Relaxed structures from a DFT study of an O vacancy near the interface of amorphous HfO2 on amorphous InGa3Zn2O8

They can include metastable forms and reference structures, such as a clean host or a free molecule. Learned potentials proposed many of the starting structures, and made any amorphous part.

A periodic cell (Ga30Hf40In10O159Zn20, charge +1, net moment 1 μB), relaxed in r2SCAN:
259
Lattice="11 0 0 0 11 0 0 0 25.96" pbc="T T T"
O 5.207 3.522 0.221
O 6.207 8.623 0.249
O 0.476 1.324 0.412
O 4.389 0.006 0.629
Ga 1.761 9.33 0.553
Ga 0.722 4.453 0.79
O 4.321 5.962 0.771
O 0.288 8.181 0.913
O 3.398 8.509 0.905
In 9.53 2.261 0.982
O 10.15 5.784 1.03
Zn 4.653 1.892 1.066
O 7.132 5.701 1.536
Zn 7.201 0.715 1.735
O 1.681 5.661 1.788
Zn 5.449 4.709 1.902
Zn 6.913 7.673 1.874
Ga 4.676 9.652 1.958
In 9.958 9.713 1.952
O 1.13 10.397 1.964
Ga 1.34 1.364 2.116
O 3.058 1.994 2.203
O 0.459 3.202 2.303
Ga 0.384 6.857 2.34
O 8.793 7.982 2.289
O 9.252 0.662 2.404
O 8.574 3.49 2.404
Ga 8.771 5.353 2.485
In 3.319 6.725 2.553
O 6.471 10.157 2.597
O 5.879 1.823 2.678
O 5.158 7.857 2.895
O 1.63 7.96 3.175
O 3.618 10.19 3.399
Zn 3.037 3.345 3.519
O 4.296 4.88 3.472
Zn 7.308 2.745 3.64
O 10.421 5.812 3.581
Ga 1.797 9.77 3.678
Zn 4.392 0.947 3.817
Ga 0.296 4.193 3.942
O 1.143 0.804 4.002
O 7.934 5.978 4.119
O 10.142 9.616 4.152
Ga 6.827 10.448 4.415
In 10.05 0.83 4.47
In 8.914 7.831 4.462
O 1.942 4.445 4.713
Ga 5.347 7.806 4.751
O 3.367 6.978 4.871
O 7.99 0.845 4.979
O 10.303 3.01 4.977
O 7.013 8.719 4.984
O 3.558 2.14 5.117
O 6.543 3.494 5.152
Ga 3.633 5.206 5.32
O 5.487 0.208 5.422
Ga 7.128 5.144 5.528
O 1.725 9.486 5.543
O 5.685 6.274 5.736
In 1.89 1.188 6.014
Zn 5.011 2.824 6.217
Ga 2.707 8.094 6.18
Zn 10.868 9.367 6.227
O 9.77 7.799 6.361
O 4.541 8.633 6.39
O 10.84 0.344 6.485
Ga 7.71 1.15 6.815
Ga 10.481 3.369 6.789
O 4.058 4.45 6.936
Ga 4.782 10.402 6.906
O 7.937 5.174 7.204
O 1.071 2.604 7.329
O 10.542 5.108 7.321
O 3.116 0.084 7.382
Zn 5.683 7.238 7.418
O 6.342 2.18 7.493
O 9.121 2.295 7.553
Ga 9.154 6.579 7.594
O 2.017 7.439 7.725
O 8.473 10.698 7.747
O 7.439 7.613 8.204
Ga 10.116 0.466 8.264
Zn 0.935 5.867 8.297
O 5.936 10.444 8.298
In 7.698 3.6 8.647
O 0.418 9.931 8.663
Ga 4.224 4.648 8.848
Ga 7.489 9.41 8.774
O 4.569 6.643 8.899
Ga 2.264 10.379 8.881
Zn 1.804 2.664 9.033
Zn 5.548 1.38 9.101
O 3.818 2.83 9.159
O 10.231 6.919 9.186
Ga 2.873 7.394 9.441
O 3.513 9.183 9.543
O 6.049 4.609 9.605
O 2.389 5.466 9.607
O 2.024 0.787 10.001
O 7.198 2.039 10.047
Ga 10.756 8.724 9.972
O 9.967 1.035 10.06
O 8.971 9.351 10.097
In 6.366 6.649 10.164
O 8.87 4.18 10.427
O 6.429 8.878 10.405
O 1.369 7.88 10.577
O 4.91 0.619 10.72
Ga 9.579 5.892 10.654
O 1.133 3.163 10.758
Ga 4.841 9.813 10.754
Ga 8.336 0.928 10.977
Zn 0.553 0.49 11.17
In 3.45 1.991 11.165
O 8.177 6.893 11.165
Ga 1.868 4.808 11.423
Zn 7.229 3.477 11.53
O 3.592 4.042 11.648
Ga 7.962 8.832 11.643
O 10.993 5.36 11.682
O 0.129 9.643 11.843
O 5.153 6.698 11.868
In 10.286 3.145 11.975
O 7.689 10.697 12.183
O 8.385 2.103 12.471
Ga 4.779 5.076 12.507
Ga 1.172 8.084 12.479
O 4.499 9.323 12.453
O 2.133 6.378 12.808
O 2.947 1.008 12.937
O 0.082 1.336 12.875
O 6.24 4.088 12.997
Zn 5.735 8.037 13.23
O 1.377 3.826 13.308
O 7.62 8.283 13.348
O 10.62 7.463 13.409
Zn 10.412 10.414 13.452
Zn 3.451 10.242 13.667
O 9.765 4.191 13.788
Hf 0.258 5.568 13.847
Hf 1.69 2.064 14.049
Hf 7.455 0.812 14.056
O 2.135 8.643 14.078
O 4.294 5.267 14.341
Zn 8.965 7.556 14.508
O 5.794 2.017 14.717
Hf 3.19 6.947 14.701
O 8.933 10.674 14.702
O 4.947 7.934 15.002
Hf 5.664 3.997 15.059
O 0.481 10.653 15.078
O 8.553 2.14 15.292
O 6.138 10.604 15.293
O 1.674 5.7 15.353
O 3.186 2.567 15.47
O 7.272 5.037 15.609
O 10.066 5.971 15.596
O 3.285 10.625 15.559
O 0.593 2.075 15.753
Hf 9.102 4.118 15.752
Hf 10.001 0.834 16.06
Hf 4.638 0.989 16.095
O 7.977 7.931 16.129
Hf 1.583 9.447 16.189
Hf 6.175 8.849 16.441
O 2.743 7.674 16.634
O 0.016 8.085 16.757
O 10.975 4.085 16.976
Hf 1.888 3 17.125
O 5.401 3.943 17.085
Hf 0.675 6.177 17.058
O 10.075 10.361 17.47
O 5.933 1.174 17.631
O 5.506 7.129 17.593
O 8.476 4.242 17.696
Hf 9.138 8.479 17.735
O 9.57 1.803 17.835
Hf 6.855 5.541 17.827
O 3.496 1.861 17.877
O 2.09 10.155 17.932
O 2.171 4.824 18.035
O 4.934 9.653 17.975
O 7.474 9.658 17.952
Hf 3.725 8.005 18.46
O 1.075 1.863 18.589
O 8.256 6.816 18.664
Hf 5.247 2.799 18.829
Hf 10.115 3.604 18.847
O 10.778 5.752 18.901
O 1.688 7.505 19.031
Hf 10.048 0.376 19.228
Hf 6.366 10.906 19.222
Hf 2.622 0.542 19.332
O 6.227 4.618 19.498
O 10.122 8.475 19.582
O 3.844 6.364 19.72
O 6.898 2.035 19.781
Hf 1.754 5.604 19.945
O 4.574 0.939 20.002
O 3.226 9.384 20.117
O 8.34 10.782 20.126
O 8.907 4.515 20.211
O 0.737 10.796 20.227
O 9.886 2.051 20.355
O 0.699 3.912 20.392
Hf 9.448 6.505 20.419
O 4.208 3.464 20.515
Hf 0.998 8.768 20.507
O 6.096 9.774 20.996
Hf 7.511 3.397 21.109
O 2.312 1.655 21.194
Hf 4.622 5.346 21.337
O 0.374 6.819 21.287
O 7.997 7.682 21.3
Hf 0.474 2.279 21.554
O 2.592 5.597 21.826
Hf 8.074 9.614 21.764
Hf 4.299 9.087 21.889
Hf 4.147 2.052 22.062
O 6.539 4.921 22.052
O 5.234 7.218 22.072
O 10.175 9.473 22.084
O 2.209 8.472 22.209
O 6.225 2.165 22.45
O 9.046 5.7 22.406
O 4.096 0.009 22.539
O 8.805 2.813 22.646
Hf 7.205 6.637 22.944
O 4.188 3.961 23.077
Hf 1.52 6.786 23.134
O 0.457 3.471 23.175
O 0.328 0.937 23.302
O 7.225 8.69 23.514
O 8.509 10.978 23.458
Hf 9.638 4.373 23.817
Hf 10.622 10.134 23.856
Hf 7.484 1.783 23.953
O 4.268 8.976 24.043
O 3.13 1.784 24.144
O 0.334 8.255 24.161
O 0.1 5.823 24.363
O 6.007 0.322 24.492
O 5.76 6.022 24.544
O 3.036 6.424 24.459
Hf 3.859 10.9 24.587
Hf 1.191 2.206 24.7
O 8.41 6.333 24.734
O 7.991 3.54 24.899
Hf 3.92 4.543 24.961
O 1.842 10.343 24.987
Hf 7.341 9.911 25.068
Hf 10.079 7.221 25.423
Hf 4.602 7.49 25.365
O 9.338 9.364 25.483
O 10.538 3.495 25.567
O 2.155 3.831 25.632
Zn 7.087 5.041 25.679
O 8.024 0.93 25.948

A periodic cell (Ga30Hf40In10O159Zn20, charge +2), relaxed in r2SCAN:
259
Lattice="11 0 0 0 11 0 0 0 25.96" pbc="T T T"
O 8.043 1.001 0.014
O 5.173 3.546 0.198
Ga 0.678 4.871 0.232
O 6.255 8.618 0.21
O 0.482 1.288 0.385
O 4.294 0.049 0.628
Ga 1.746 9.342 0.578
O 4.282 6.019 0.784
O 0.327 8.141 0.909
O 3.399 8.561 0.941
Zn 4.598 1.925 1.037
O 10.082 5.896 1.018
In 9.63 2.299 1.105
O 7.077 5.785 1.563
Zn 7.19 0.766 1.728
O 1.648 5.509 1.713
Zn 5.416 4.734 1.855
Zn 6.858 7.791 1.926
In 9.929 9.755 1.935
Ga 4.521 9.763 2.036
O 1.065 10.377 1.989
Ga 1.301 1.291 2.181
O 2.985 2.046 2.182
Ga 0.39 6.777 2.345
O 8.753 8.048 2.315
O 0.332 2.959 2.401
O 8.553 3.593 2.39
O 9.175 0.67 2.49
Ga 8.73 5.467 2.487
O 6.371 10.178 2.508
O 5.841 1.846 2.644
Zn 2.484 3.844 2.647
In 3.324 6.738 2.605
O 5.097 7.898 2.959
O 1.627 7.889 3.174
O 4.149 4.765 3.305
O 3.451 10.318 3.43
Zn 7.161 2.944 3.498
O 10.396 5.742 3.546
Zn 4.173 1.198 3.773
Ga 1.612 9.728 3.795
Ga 0.029 4.021 3.918
O 1.109 0.735 4.106
O 10.296 9.595 4.073
O 7.97 6.079 4.152
Ga 6.685 10.455 4.315
O 1.743 4.248 4.486
In 8.949 7.95 4.519
In 9.984 0.732 4.633
Ga 5.413 7.697 4.769
O 3.339 6.619 4.892
O 6.994 8.755 4.914
O 10.116 2.927 5.074
O 6.589 3.549 5.126
O 7.951 0.545 5.159
O 3.587 2.382 5.187
Ga 3.398 4.722 5.171
O 5.364 0.247 5.336
Ga 7.234 5.164 5.566
O 1.68 9.246 5.602
O 5.852 6.309 5.833
In 1.911 1.389 5.984
Ga 2.669 7.803 6.098
Zn 5.13 2.853 6.239
O 4.456 8.53 6.277
O 9.729 7.914 6.446
O 10.911 0.379 6.606
Zn 0.036 9.338 6.673
Ga 4.607 10.31 6.73
Ga 10.477 3.458 6.823
Ga 7.231 0.572 6.894
O 4.069 4.452 6.89
O 8.085 5.092 7.209
O 10.658 5.235 7.159
O 3.055 0.102 7.304
O 1.164 2.821 7.274
Zn 5.678 7.282 7.446
O 6.399 2.111 7.502
Ga 9.226 6.558 7.595
O 2.022 7.376 7.743
O 9.325 2.409 7.794
O 6.087 10.33 7.842
O 8.53 10.683 7.915
O 7.479 7.526 8.243
Ga 10.031 0.71 8.274
Zn 0.98 5.803 8.336
In 7.748 3.52 8.643
O 0.475 9.792 8.65
Ga 4.225 4.662 8.774
Ga 7.603 9.304 8.805
Ga 2.27 10.357 8.825
O 4.583 6.649 8.909
Zn 1.786 2.666 9.011
Zn 5.448 1.61 9.125
O 3.81 2.849 9.162
O 10.268 6.846 9.223
Ga 2.896 7.385 9.431
O 6.064 4.582 9.482
O 3.56 9.184 9.456
O 2.429 5.429 9.622
O 1.974 0.774 9.922
Ga 10.816 8.663 10.006
O 9.956 0.986 10.137
O 7.162 2.033 10.101
In 6.393 6.588 10.141
O 9.036 9.244 10.164
O 6.454 8.912 10.333
O 8.886 4.146 10.475
O 4.821 0.585 10.566
O 1.44 7.842 10.608
Ga 9.587 5.86 10.7
Ga 4.842 9.792 10.73
O 1.192 3.118 10.772
Ga 8.309 0.908 11.012
Zn 0.566 0.428 11.161
In 3.376 1.961 11.163
O 8.161 6.842 11.194
Ga 1.91 4.777 11.438
Zn 7.284 3.471 11.571
O 3.62 3.996 11.688
O 0.029 5.312 11.69
Ga 7.973 8.796 11.666
O 5.172 6.676 11.841
O 0.191 9.603 11.872
In 10.311 3.11 11.988
O 7.662 10.662 12.196
O 4.539 9.308 12.428
O 8.389 2.069 12.51
Ga 4.795 5.063 12.516
Ga 1.211 8.043 12.505
O 2.172 6.333 12.835
O 2.938 0.946 12.921
O 0.081 1.3 12.851
O 6.292 4.123 13.002
Zn 5.751 7.999 13.222
O 1.385 3.758 13.321
O 10.645 7.411 13.399
O 7.638 8.25 13.369
Zn 10.455 10.395 13.467
Zn 3.489 10.202 13.667
O 9.782 4.168 13.805
Hf 0.296 5.521 13.86
Hf 7.472 0.793 14.079
Hf 1.67 1.983 14.068
O 2.161 8.617 14.095
O 4.343 5.255 14.36
Zn 8.987 7.496 14.518
O 5.804 2.023 14.713
Hf 3.219 6.921 14.729
O 8.984 10.671 14.708
O 4.97 7.932 14.997
Hf 5.75 4.01 15.053
O 0.575 10.743 15.067
O 8.543 2.133 15.324
O 6.164 10.604 15.294
O 1.708 5.661 15.377
O 3.154 2.5 15.474
O 7.343 5.053 15.62
O 10.105 5.962 15.601
O 3.341 10.586 15.556
O 0.534 2.158 15.748
Hf 9.156 4.098 15.782
Hf 10.018 0.85 16.074
Hf 4.646 0.996 16.09
O 8.005 7.924 16.139
Hf 1.612 9.461 16.189
Hf 6.207 8.851 16.438
O 2.756 7.669 16.642
O 0.04 8.102 16.737
O 10.999 4.117 17.022
Hf 1.896 3.025 17.117
O 5.441 3.966 17.077
Hf 0.709 6.198 17.068
O 10.149 10.378 17.476
O 5.944 1.19 17.626
O 5.531 7.143 17.588
O 8.502 4.258 17.723
Hf 9.171 8.502 17.732
Hf 6.89 5.566 17.828
O 9.583 1.822 17.851
O 3.517 1.896 17.881
O 7.519 9.694 17.928
O 2.164 10.151 17.927
O 2.204 4.841 18.046
O 4.982 9.66 17.991
Hf 3.75 8.03 18.459
O 1.094 1.869 18.57
O 8.284 6.845 18.674
Hf 5.265 2.824 18.814
Hf 10.133 3.631 18.872
O 10.806 5.782 18.916
O 1.712 7.526 19.031
Hf 10.077 0.398 19.235
Hf 6.39 10.924 19.207
Hf 2.642 0.57 19.322
O 6.247 4.649 19.508
O 10.155 8.499 19.584
O 3.875 6.391 19.718
O 6.915 2.06 19.77
Hf 1.788 5.629 19.946
O 4.592 0.961 20.008
O 3.252 9.384 20.134
O 8.357 10.809 20.115
O 0.78 10.807 20.198
O 8.934 4.545 20.25
O 9.921 2.072 20.378
O 0.732 3.942 20.394
Hf 9.481 6.54 20.421
O 4.225 3.488 20.5
Hf 1.031 8.794 20.504
O 6.122 9.807 21.002
Hf 7.521 3.411 21.105
O 2.324 1.682 21.189
Hf 4.666 5.365 21.312
O 0.405 6.853 21.294
O 8.031 7.725 21.31
Hf 0.5 2.335 21.574
O 2.628 5.649 21.834
Hf 8.102 9.661 21.766
Hf 4.339 9.112 21.887
Hf 4.167 2.058 22.037
O 6.586 4.958 22.055
O 5.277 7.244 22.065
O 10.194 9.585 22.058
O 2.221 8.514 22.246
O 6.248 2.18 22.449
O 9.121 5.772 22.441
O 4.117 0.027 22.541
O 8.815 2.846 22.665
Hf 7.22 6.687 22.937
O 4.223 3.971 23.042
Hf 1.54 6.842 23.125
O 0.443 3.537 23.192
O 0.361 0.985 23.299
O 8.532 0.022 23.497
O 7.281 8.737 23.528
Hf 9.601 4.394 23.816
Hf 10.621 10.207 23.851
Hf 7.481 1.836 23.987
O 4.304 8.999 24.043
O 3.111 1.783 24.144
O 0.18 8.244 24.072
O 5.997 0.37 24.536
O 3.035 6.485 24.461
O 0.192 5.844 24.583
O 5.738 6.051 24.551
Hf 3.827 10.91 24.582
Hf 1.188 2.236 24.724
O 8.4 6.365 24.734
O 7.938 3.623 24.867
Hf 3.976 4.606 24.892
O 1.81 10.274 24.96
Hf 7.334 9.971 25.082
Hf 9.991 7.363 25.449
Hf 4.614 7.544 25.403
O 2.176 3.905 25.522
O 10.509 3.509 25.57
O 9.351 9.453 25.584
Zn 7.099 5.125 25.706

A periodic cell (Ga30Hf40In10O159Zn20), relaxed in r2SCAN:
259
Lattice="11 0 0 0 11 0 0 0 25.96" pbc="T T T"
O 5.157 3.479 0.138
O 6.243 8.524 0.226
O 0.549 1.268 0.276
Ga 1.783 9.341 0.629
O 4.287 0.039 0.657
Ga 0.661 4.544 0.695
O 4.392 5.946 0.762
O 8.296 10.553 0.817
O 0.198 8.3 0.946
O 3.457 8.548 0.919
Zn 4.471 1.929 1.01
O 10.221 5.861 1.015
In 9.258 2.44 1.129
Zn 7.103 1.009 1.569
O 7.09 5.572 1.609
O 1.746 5.71 1.719
Zn 6.851 7.595 1.847
Zn 5.488 4.379 2.018
In 9.874 9.846 1.959
O 1.243 10.401 2.029
Ga 1.065 1.322 2.105
Ga 4.606 9.764 2.061
O 2.877 2 2.185
O 0.57 3.355 2.237
Ga 0.494 6.946 2.35
O 8.722 7.822 2.313
O 10.157 0.99 2.513
Ga 8.791 5.7 2.534
In 3.426 6.743 2.531
O 5.759 2.315 2.63
O 6.232 10.586 2.644
O 8.991 3.833 2.844
Zn 2.529 3.764 2.887
O 5.181 7.959 2.937
O 1.794 8.035 3.11
O 4.127 4.831 3.401
Zn 4.147 1.3 3.633
Zn 7.475 2.818 3.63
O 10.484 6.038 3.62
O 3.678 10.334 3.573
Ga 10.912 4.187 3.839
Ga 1.855 9.841 3.781
O 10.015 9.672 4.055
O 1.269 0.714 4.206
O 7.983 6.11 4.251
Ga 6.762 10.572 4.373
In 8.942 7.945 4.536
In 10.145 0.78 4.618
O 1.688 4.335 4.613
O 8.018 0.948 4.832
Ga 5.415 7.817 4.781
O 3.374 6.817 4.911
O 7.008 8.849 4.908
O 10.287 2.948 5.06
O 3.654 2.244 5.21
O 6.673 3.523 5.191
Ga 3.324 4.971 5.222
Ga 7.182 5.194 5.585
O 1.633 9.291 5.581
O 5.79 0.296 5.792
O 5.796 6.358 5.799
In 1.97 1.39 6.045
Zn 5.078 2.979 6.209
Ga 2.705 7.96 6.153
O 4.512 8.653 6.355
O 9.726 7.913 6.477
O 10.836 0.344 6.63
Ga 7.392 1.103 6.65
Zn 0.011 9.336 6.667
Ga 10.463 3.437 6.807
O 3.983 4.521 6.91
Ga 4.741 10.383 6.99
O 7.949 5.203 7.288
O 10.537 5.179 7.298
O 3.064 0.075 7.359
O 1.073 2.721 7.358
Zn 5.625 7.249 7.456
O 6.301 2.283 7.564
O 9.092 2.361 7.556
Ga 9.132 6.625 7.638
O 2.022 7.394 7.749
O 8.281 10.793 7.717
Ga 9.865 0.691 8.191
O 7.393 7.645 8.237
Zn 0.941 5.843 8.31
O 5.783 10.401 8.488
In 7.678 3.592 8.657
O 0.45 9.771 8.653
Ga 4.184 4.651 8.822
Ga 7.435 9.437 8.8
O 4.54 6.649 8.935
Ga 2.224 10.348 8.851
Zn 5.485 1.445 9.147
Zn 1.782 2.647 9.057
O 3.789 2.833 9.18
O 10.212 6.902 9.232
Ga 2.849 7.386 9.47
O 6.014 4.61 9.599
O 2.379 5.431 9.629
O 3.467 9.178 9.56
O 1.978 0.762 9.967
O 9.909 1.011 10.028
Ga 10.736 8.686 9.996
O 7.175 2.034 10.072
O 8.946 9.351 10.086
In 6.345 6.639 10.179
O 8.866 4.158 10.443
O 6.419 8.852 10.453
O 1.356 7.815 10.617
Ga 9.567 5.866 10.686
Ga 4.839 9.84 10.704
O 4.884 0.654 10.78
O 1.132 3.124 10.787
Ga 8.304 0.918 10.997
Zn 0.498 0.436 11.11
In 3.371 1.966 11.197
O 8.162 6.869 11.179
Ga 1.863 4.778 11.438
Zn 7.217 3.461 11.527
Ga 7.957 8.812 11.647
O 3.569 3.999 11.705
O 10.989 5.322 11.695
O 0.097 9.596 11.836
O 5.122 6.672 11.881
In 10.265 3.133 11.993
O 7.69 10.674 12.198
O 4.495 9.315 12.409
O 8.356 2.09 12.488
Ga 4.761 5.051 12.526
Ga 1.164 8.035 12.492
O 0.003 1.282 12.804
O 2.135 6.317 12.83
O 2.855 0.923 12.926
O 6.267 4.114 12.986
Zn 5.723 8.042 13.204
O 1.32 3.735 13.329
O 10.616 7.412 13.412
O 7.618 8.26 13.355
Zn 10.406 10.393 13.448
Zn 3.454 10.198 13.649
O 9.733 4.183 13.795
Hf 0.269 5.518 13.867
Hf 7.438 0.78 14.066
Hf 1.582 1.942 14.058
O 2.122 8.603 14.075
O 4.324 5.229 14.379
Zn 8.952 7.487 14.501
O 5.757 2.005 14.688
Hf 3.205 6.914 14.712
O 8.95 10.651 14.705
Hf 5.756 3.995 15.039
O 4.954 7.92 14.987
O 0.574 10.766 15.031
O 8.496 2.114 15.307
O 6.148 10.586 15.272
O 1.696 5.652 15.363
O 3.07 2.427 15.461
O 7.346 5.035 15.61
O 10.097 5.935 15.61
O 3.334 10.538 15.552
O 0.433 2.177 15.721
Hf 9.163 4.062 15.783
Hf 9.977 0.826 16.068
Hf 4.617 0.971 16.076
O 7.987 7.897 16.126
Hf 1.581 9.447 16.174
Hf 6.192 8.832 16.431
O 2.742 7.657 16.62
O 0.032 8.074 16.71
O 5.424 3.92 17.047
O 10.996 4.097 17.023
Hf 1.864 2.981 17.103
Hf 0.713 6.178 17.069
O 10.175 10.339 17.441
O 5.921 1.144 17.599
O 5.525 7.111 17.562
O 8.493 4.217 17.703
Hf 9.166 8.467 17.718
O 9.544 1.775 17.837
Hf 6.892 5.541 17.8
O 3.501 1.865 17.867
O 7.533 9.684 17.908
O 2.155 10.108 17.911
O 2.208 4.796 18.017
O 4.987 9.62 17.98
O 1.071 1.793 18.519
Hf 3.741 8.001 18.452
O 8.283 6.81 18.643
Hf 5.253 2.777 18.794
Hf 10.136 3.586 18.862
O 10.805 5.746 18.901
O 1.709 7.484 19.001
Hf 10.072 0.339 19.216
Hf 6.403 10.899 19.219
Hf 2.65 0.515 19.313
O 6.25 4.607 19.463
O 10.159 8.468 19.549
O 6.921 2.02 19.722
O 3.866 6.35 19.686
Hf 1.777 5.571 19.925
O 4.593 0.909 19.974
O 3.261 9.377 20.111
O 8.374 10.757 20.136
O 8.939 4.521 20.204
O 0.77 10.766 20.197
O 9.921 2.018 20.334
O 0.738 3.865 20.345
Hf 9.477 6.516 20.422
O 4.236 3.443 20.486
Hf 1.038 8.745 20.498
Hf 7.506 3.422 21.036
O 6.133 9.775 20.985
O 2.325 1.627 21.164
Hf 4.649 5.333 21.302
O 0.416 6.8 21.264
O 8.021 7.69 21.269
Hf 0.475 2.245 21.564
O 2.628 5.543 21.787
Hf 8.107 9.604 21.808
Hf 4.356 9.085 21.907
O 6.556 4.918 22.018
O 5.235 7.208 22.034
Hf 4.121 2.045 22.06
O 10.249 9.421 22.07
O 2.262 8.446 22.181
O 6.216 2.128 22.345
O 9.072 5.735 22.387
O 4.218 0.026 22.595
O 8.794 2.846 22.559
Hf 7.227 6.638 22.947
O 4.211 3.934 23.048
O 0.399 3.475 23.128
Hf 1.576 6.732 23.117
O 0.386 0.913 23.258
O 8.457 0.031 23.468
O 7.181 8.652 23.462
Hf 7.432 1.806 23.816
Hf 9.598 4.367 23.806
Hf 10.832 10.022 23.828
O 3.116 1.762 24.132
O 4.332 8.997 24.054
O 0.578 8.18 24.208
O 0.131 5.775 24.311
O 3.082 6.422 24.427
O 5.786 6.011 24.509
Hf 3.826 10.887 24.631
Hf 1.158 2.236 24.691
O 8.455 6.244 24.735
O 6.202 0.466 24.817
O 7.89 3.531 24.791
Hf 3.929 4.548 24.931
O 9.402 9.108 24.989
O 1.896 10.258 24.975
Hf 7.426 9.838 25.124
Hf 10.147 7.205 25.366
Hf 4.638 7.478 25.383
O 10.457 3.497 25.584
O 2.13 3.882 25.579
Zn 7.061 5.028 25.71
